Relaxed point defects in ScHf6N8 (Fm-3m)

Each is one defect in a periodic cell, named by the atoms that it adds and removes. Nearby atoms may have rearranged, and its site needn't be the most stable one. Unless it was free, the lattice is the bulk crystal's, which may come from another functional.

Lu in place of one Sc atom (Hf36LuN48Sc5), relaxed in r2SCAN:
90
Lattice="8.9695 -4.4848 4.4848 17.939 0 0 13.4543 -4.4848 17.939" pbc="T T T"
Lu 0 0 0
N 2.226 0 0
N 6.793 0 0
Sc 8.97 0 0
N 11.146 0 0
N 15.713 0 0
Hf 4.485 -2.242 2.242
N 6.726 -2.241 2.241
Hf 8.969 -2.233 2.233
N 11.212 -2.241 2.241
Hf 13.454 -2.242 2.242
N 15.696 -2.244 2.244
N 20.182 -2.244 2.244
Hf 17.939 -2.252 2.252
N 8.969 -2.259 4.485
N 17.939 -2.313 4.487
Hf 6.717 -2.233 4.485
Hf 11.222 -2.234 4.485
N 13.457 -2.172 4.485
Hf 15.694 -2.244 4.486
Hf 20.185 -2.244 4.487
N 22.421 -2.171 4.485
Hf 11.222 -4.484 6.737
Hf 15.693 -4.483 6.726
N 17.939 -4.482 6.656
Hf 20.185 -4.484 6.725
Hf 24.656 -4.485 6.736
N 26.909 -4.485 6.711
N 6.726 -2.24 6.728
Hf 8.97 -2.233 6.736
N 11.213 -2.241 6.729
Hf 13.455 -2.239 6.729
N 15.698 -2.242 6.728
Hf 17.939 -2.244 6.725
N 20.181 -2.242 6.727
Hf 22.423 -2.24 6.73
N 13.457 -4.484 6.799
N 22.421 -4.484 6.797
N 11.282 -4.484 8.973
Sc 13.454 -4.482 8.972
N 15.626 -4.481 8.97
N 20.251 -4.482 8.969
Sc 22.424 -4.485 8.97
N 24.596 -4.485 8.972
N 13.454 -2.308 8.971
N 22.423 -2.312 8.967
Hf 6.727 -2.242 8.97
Hf 15.697 -2.242 8.97
Hf 20.179 -2.245 8.967
N 13.454 -4.484 11.146
N 22.424 -4.487 11.142
Hf 11.212 -4.485 11.212
Hf 15.694 -4.483 11.215
Hf 20.181 -4.485 11.212
Hf 24.668 -4.487 11.209
N 17.939 -4.483 11.282
N 26.909 -4.486 11.277
N 17.939 -6.657 13.456
Hf 20.184 -6.724 13.456
N 26.908 -6.662 13.453
N 15.766 -4.485 13.452
Sc 17.939 -4.485 13.454
N 20.112 -4.487 13.454
N 24.737 -4.488 13.454
Sc 26.909 -4.488 13.451
N 29.08 -4.485 13.451
N 17.942 -4.485 15.627
N 26.906 -4.485 15.625
Hf 17.94 -6.729 15.694
N 20.182 -6.728 15.697
Hf 22.424 -6.725 15.699
N 24.665 -6.727 15.696
Hf 26.907 -6.73 15.694
N 29.15 -6.728 15.694
Hf 31.393 -6.736 15.687
N 33.637 -6.729 15.695
N 13.454 -4.485 15.713
Hf 15.706 -4.485 15.688
Hf 20.178 -4.486 15.699
Hf 24.67 -4.487 15.698
Hf 29.141 -4.485 15.687
N 22.424 -4.487 15.768
N 17.941 -6.799 17.938
N 26.906 -6.797 17.939
Hf 20.178 -6.726 17.937
N 22.424 -6.656 17.937
Hf 24.669 -6.725 17.938
Hf 29.141 -6.736 17.939
N 31.394 -6.711 17.939
Hf 33.646 -6.737 17.938

Lu in place of one Hf atom (Hf35LuN48Sc6), relaxed in r2SCAN:
90
Lattice="8.9695 -4.4848 4.4848 17.939 0 0 13.4543 -4.4848 17.939" pbc="T T T"
Sc 8.972 0 0
Hf 4.487 -2.242 2.243
N 6.732 -2.242 2.242
N 11.213 -2.241 2.242
N 15.701 -2.242 2.243
N 20.182 -2.242 2.243
N 8.973 -2.322 4.418
Sc 8.972 -4.483 4.486
N 15.767 -4.484 4.487
N 20.116 -4.482 4.485
N 17.941 -2.313 4.486
Hf 6.726 -2.243 4.481
Hf 11.219 -2.243 4.481
N 13.458 -2.173 4.488
Hf 15.7 -2.241 4.486
Hf 20.183 -2.241 4.486
N 22.426 -2.173 4.488
N 26.91 -4.55 6.647
Hf 11.219 -4.488 6.726
Hf 15.701 -4.483 6.728
N 17.942 -4.483 6.656
Hf 20.183 -4.483 6.728
Hf 24.666 -4.488 6.726
N 6.693 -2.241 6.728
Lu 8.973 -2.241 6.728
N 11.251 -2.241 6.728
Hf 13.469 -2.241 6.728
N 15.71 -2.241 6.728
Hf 17.943 -2.241 6.728
N 20.174 -2.241 6.728
Hf 22.413 -2.241 6.728
N 13.458 -4.481 6.795
N 22.426 -4.481 6.796
N 11.282 -4.482 8.969
Sc 13.457 -4.483 8.971
N 15.632 -4.484 8.972
N 20.252 -4.484 8.972
Sc 22.427 -4.483 8.97
N 24.602 -4.482 8.969
N 13.459 -2.308 8.968
N 22.426 -2.309 8.968
N 13.457 -4.485 11.146
N 22.428 -4.486 11.145
Hf 11.214 -4.483 11.213
Hf 15.695 -4.478 11.216
Hf 20.188 -4.479 11.215
Hf 24.67 -4.484 11.213
N 26.911 -4.484 11.285
N 17.942 -4.415 11.295
Hf 15.696 -6.723 13.46
Hf 20.189 -6.723 13.46
Hf 24.67 -6.726 13.455
N 26.911 -6.653 13.455
Hf 29.153 -6.726 13.455
N 17.94 -6.644 13.523
N 15.765 -4.48 13.457
Sc 17.942 -4.483 13.455
N 20.119 -4.481 13.458
N 24.737 -4.484 13.456
Sc 26.911 -4.482 13.457
N 29.086 -4.483 13.454
N 17.942 -4.472 15.64
N 26.91 -4.473 15.631
Hf 17.943 -6.721 15.703
N 20.182 -6.725 15.699
Hf 22.425 -6.725 15.698
N 24.671 -6.724 15.698
Hf 26.912 -6.72 15.703
N 29.152 -6.724 15.698
Hf 31.395 -6.724 15.7
N 33.64 -6.725 15.699
Hf 15.699 -4.483 15.698
Hf 20.183 -4.483 15.7
Hf 24.669 -4.483 15.698
Hf 29.156 -4.483 15.695
N 13.456 -4.494 15.756
N 22.427 -4.494 15.765
Hf 20.185 -6.726 17.94
N 22.426 -6.659 17.93
Hf 24.67 -6.723 17.94
Hf 29.154 -6.726 17.94
N 31.397 -6.667 17.929
Hf 33.637 -6.728 17.94
N 15.634 -4.486 17.938
N 29.219 -4.485 17.937
N 17.942 -6.792 17.951
N 26.91 -6.784 17.951
Hf 22.427 -6.731 20.177
Hf 26.911 -6.728 20.18
Hf 31.396 -6.731 20.177

Lu in place of one N atom (Hf36LuN47Sc6), relaxed in r2SCAN:
90
Lattice="8.9695 -4.4848 4.4848 17.939 0 0 13.4543 -4.4848 17.939" pbc="T T T"
Lu 4.43 0 0
Sc 8.922 -0.001 0.001
N 15.788 -0.011 0.011
N 6.698 -2.248 2.248
Hf 8.954 -2.243 2.243
N 11.188 -2.227 2.227
Hf 13.418 -2.166 2.166
N 15.666 -2.238 2.238
Hf 17.921 -2.242 2.242
N 20.155 -2.256 2.256
Hf 22.384 -2.317 2.317
N 15.657 -4.475 4.475
N 20.066 -4.483 4.483
Sc 26.902 -4.483 4.483
Hf 6.724 -2.255 4.477
N 8.957 -2.311 4.49
N 17.905 -2.312 4.489
Hf 20.141 -2.267 4.487
N 13.417 -2.218 4.482
Hf 15.736 -2.171 4.494
N 22.403 -2.182 4.489
Hf 11.11 -2.084 4.485
N 17.907 -4.478 6.658
Hf 20.139 -4.485 6.705
Hf 24.662 -4.469 6.71
N 26.896 -4.482 6.659
N 15.674 -2.251 6.732
N 6.699 -2.238 6.721
Hf 8.948 -2.231 6.74
N 11.181 -2.234 6.728
Hf 17.923 -2.231 6.739
N 20.163 -2.234 6.74
Hf 22.4 -2.248 6.721
N 13.419 -4.486 6.751
Hf 15.737 -4.501 6.796
N 22.401 -4.483 6.788
Hf 13.418 -2.172 6.797
Hf 11.111 -4.485 6.888
N 24.58 -4.498 8.949
N 11.249 -4.492 8.993
Sc 13.443 -4.491 8.967
N 15.612 -4.479 8.977
N 20.216 -4.46 8.965
Sc 22.402 -4.486 8.963
N 13.437 -2.31 8.97
N 22.398 -2.327 8.961
Hf 24.634 -2.268 8.967
N 13.436 -4.49 11.131
N 22.397 -4.488 11.141
Hf 15.675 -4.494 11.211
Hf 20.149 -4.483 11.238
Hf 24.645 -4.481 11.201
Hf 29.141 -4.483 11.2
N 17.913 -4.476 11.297
N 26.891 -4.485 11.28
N 15.731 -4.48 13.429
N 29.066 -4.493 13.449
N 17.912 -6.656 13.457
Hf 20.16 -6.717 13.45
Hf 24.656 -6.715 13.452
Hf 29.13 -6.726 13.464
N 26.89 -6.646 13.459
Sc 17.917 -4.478 13.456
N 20.095 -4.464 13.468
N 24.704 -4.508 13.461
Sc 26.897 -4.483 13.46
Hf 15.595 -4.485 15.538
Hf 17.903 -6.797 15.627
Hf 20.221 -4.494 15.626
N 26.888 -4.489 15.636
N 20.159 -6.732 15.706
Hf 22.407 -6.739 15.685
N 24.648 -6.74 15.688
Hf 26.884 -6.721 15.702
N 29.123 -6.721 15.693
Hf 31.372 -6.74 15.685
N 33.605 -6.728 15.688
N 17.902 -4.482 15.673
Hf 24.626 -4.487 15.721
Hf 29.148 -4.477 15.709
N 13.442 -4.49 15.765
N 22.39 -4.489 15.766
Hf 33.535 -6.888 17.939
N 17.904 -6.751 17.94
N 26.886 -6.788 17.938
N 22.391 -6.658 17.933
Hf 24.624 -6.705 17.939
Hf 29.146 -6.71 17.923
N 31.381 -6.659 17.936
Hf 20.222 -6.796 17.955
